Relaxed structures: P42/mnm GeO2(100) on P63/mmc SrCuAs(0001)

5 cells of GeO2(100) on 4 of SrCuAs(0001), with [010] along [2-1-10]; the film is strained by +2.2% and −3.6% in the plane and +0.9% along its normal. The learned potential PET-MAD placed the film on the substrate, for up to three pairs of terminations. DFT then relaxed up to 6 Å on each side of the interface, with the rest of the substrate held and the rest of the film rigid, and the same atoms of each slab alone.

The strained slab of P42/mnm GeO2(100) alone (40 Ge and 80 O atoms), relaxed in r2SCAN+rVV10:
120
Lattice="-2.121 3.6737 0 -12.7259 -7.3473 0 0 0 30.72" pbc="T T F"
O -13.976 -3.828 6.648
O -11.43 -2.359 6.648
O -8.885 -0.89 6.649
O -6.34 0.58 6.648
O -3.794 2.048 6.647
Ge -12.972 -2.626 7.593
Ge -10.427 -1.157 7.593
Ge -7.882 0.313 7.594
Ge -5.336 1.782 7.594
Ge -2.792 3.252 7.593
O -12.66 -6.101 8.358
O -10.115 -4.63 8.358
O -7.571 -3.161 8.358
O -5.024 -1.692 8.357
O -2.481 -0.221 8.358
O -12.412 -3.592 9.024
O -9.867 -2.123 9.024
O -7.321 -0.653 9.024
O -4.775 0.815 9.024
O -2.231 2.286 9.023
Ge -13.226 -5.12 9.815
Ge -10.681 -3.651 9.816
Ge -8.136 -2.18 9.816
Ge -5.591 -0.712 9.816
Ge -3.045 0.759 9.816
O -11.523 -5.133 10.64
O -8.977 -3.663 10.64
O -6.433 -2.193 10.641
O -3.887 -0.723 10.64
O -1.342 0.745 10.64
O -13.857 -4.029 11.205
O -11.312 -2.561 11.207
O -8.767 -1.091 11.206
O -6.221 0.378 11.206
O -3.676 1.848 11.207
Ge -10.895 -6.222 12.031
Ge -8.35 -4.752 12.031
Ge -5.804 -3.283 12.031
Ge -3.259 -1.813 12.031
Ge -0.714 -0.344 12.031
O -12.593 -6.215 12.87
O -10.048 -4.745 12.87
O -7.503 -3.276 12.87
O -4.957 -1.807 12.87
O -2.412 -0.337 12.87
O -12.381 -3.642 13.413
O -9.836 -2.173 13.413
O -7.29 -0.703 13.413
O -4.745 0.766 13.413
O -2.2 2.236 13.413
Ge -13.228 -5.119 14.251
Ge -10.682 -3.65 14.251
Ge -8.137 -2.18 14.251
Ge -5.592 -0.711 14.251
Ge -3.047 0.758 14.251
O -11.529 -5.124 15.089
O -8.984 -3.655 15.089
O -6.439 -2.185 15.089
O -3.894 -0.716 15.089
O -1.348 0.753 15.089
O -13.862 -4.022 15.631
O -11.316 -2.553 15.631
O -8.771 -1.083 15.631
O -6.226 0.386 15.631
O -3.681 1.856 15.631
Ge -10.895 -6.222 16.47
Ge -8.35 -4.752 16.47
Ge -5.804 -3.283 16.47
Ge -3.259 -1.813 16.47
Ge -0.714 -0.344 16.47
O -12.593 -6.215 17.309
O -10.048 -4.745 17.309
O -7.503 -3.276 17.309
O -4.957 -1.807 17.309
O -2.412 -0.337 17.309
O -12.381 -3.642 17.851
O -9.836 -2.173 17.851
O -7.29 -0.703 17.851
O -4.745 0.766 17.851
O -2.2 2.236 17.851
Ge -13.228 -5.119 18.689
Ge -10.682 -3.65 18.689
Ge -8.137 -2.18 18.689
Ge -5.592 -0.711 18.689
Ge -3.047 0.758 18.689
O -11.524 -5.13 19.517
O -8.979 -3.66 19.517
O -6.434 -2.191 19.517
O -3.889 -0.721 19.517
O -1.344 0.748 19.517
O -13.857 -4.026 20.084
O -11.312 -2.556 20.084
O -8.767 -1.087 20.084
O -6.222 0.383 20.084
O -3.676 1.852 20.084
Ge -10.896 -6.221 20.907
Ge -8.35 -4.751 20.907
Ge -5.805 -3.282 20.907
Ge -3.26 -1.812 20.907
Ge -0.715 -0.343 20.907
O -12.629 -6.158 21.7
O -10.084 -4.688 21.7
O -7.538 -3.219 21.7
O -4.993 -1.75 21.7
O -2.448 -0.28 21.7
O -12.452 -3.523 22.37
O -9.907 -2.054 22.37
O -7.362 -0.584 22.37
O -4.817 0.885 22.37
O -2.272 2.355 22.37
Ge -13.19 -5.192 23.137
Ge -10.645 -3.723 23.137
Ge -8.1 -2.253 23.137
Ge -5.555 -0.784 23.137
Ge -3.01 0.686 23.137
O -11.653 -4.916 24.093
O -9.108 -3.447 24.093
O -6.563 -1.977 24.093
O -4.018 -0.508 24.093
O -1.473 0.962 24.093
